Relaxed point defects in Cs4SnTe2Se2 (Pnma)

Each is one defect in a periodic cell, named by the atoms that it adds and removes. Nearby atoms may have rearranged, and its site needn't be the most stable one. Unless it was free, the lattice is the bulk crystal's, which may come from another functional.

Sn in place of one Cs atom (Cs31Se16Sn9Te16, charge +2, atomic moments summing to 0.6 μB), loosely relaxed in r2SCAN:
72
Lattice="0 11.2544 -9.4876 0 11.2544 9.4876 16.0124 0 0" pbc="T T T"
Cs 12.019 10.424 -8.23
Se 6.478 11.909 -7.934
Se 15.342 11.694 -6.77
Te 11.446 13.733 -6.515
Cs 3.477 10.808 -5.991
Te 10.864 8.368 -4.996
Cs 14.97 8.334 -4.912
Cs 7.953 11.045 -4.714
Te 5.038 14.114 -4.476
Cs 1.128 13.913 -4.408
Te 5.199 8.48 -3.488
Cs 12.385 16.199 -3.486
Cs 12.515 5.036 -3.289
Se 1.451 6.374 -3.294
Cs 12.573 11.605 -3.317
Se 1.327 10.549 -3.198
Se 1.171 17.939 -3.119
Sn 2.587 8.48 -2.487
Sn 10.538 19.565 -2.31
Sn 10.63 8.346 -2.21
Se 9.248 17.511 -1.585
Cs 4.45 5.177 -1.542
Se 9.471 10.48 -1.499
Cs 4.333 16.485 -1.46
Te 13.168 19.398 -1.461
Se 9.472 6.238 -1.416
Cs 4.443 11.774 -1.398
Te 13.248 8.369 -1.223
Te 14.507 2.394 -0.593
Te 13.129 13.996 -0.275
Cs 8.936 2.713 -0.082
Cs 0.057 5.903 -0.084
Cs 9.05 14 -0.077
Cs 15.802 16.852 0.026
Cs 6.942 8.439 0.085
Cs 16.007 11.286 0.054
Sn 0.728 0.477 0.217
Cs 7.009 19.737 0.156
Te 2.871 8.49 0.293
Te 2.045 20.185 0.585
Te 2.61 2.741 1.117
Te 2.737 14.173 1.203
Cs 11.538 10.719 1.441
Se 6.559 16.225 1.394
Cs 11.379 17.266 1.385
Se 6.357 4.866 1.465
Cs 11.678 6.063 1.482
Se 6.508 11.981 1.503
Sn 14.078 2.642 2.18
Sn 5.366 14.135 2.171
Sn 5.284 2.747 2.257
Sn 13.386 14.033 2.513
Se 14.97 4.767 3.187
Se 14.496 16.177 3.247
Cs 3.39 10.919 3.344
Se 14.633 11.973 3.291
Cs 3.527 17.46 3.268
Cs 3.181 6.122 3.362
Te 10.794 13.989 3.55
Te 10.668 8.365 4.384
Cs 14.755 8.546 4.566
Cs 8.068 11.373 4.74
Cs 8.041 16.838 4.727
Cs 7.595 5.951 4.755
Cs 1.012 14.224 4.889
Te 5.159 14.15 4.951
Cs 12.566 11.613 6.211
Te 4.819 8.686 6.274
Se 1.039 11.022 6.893
Sn 2.228 8.763 7.272
Se 9.514 10.477 8.028
Cs 4.578 12.005 8.003
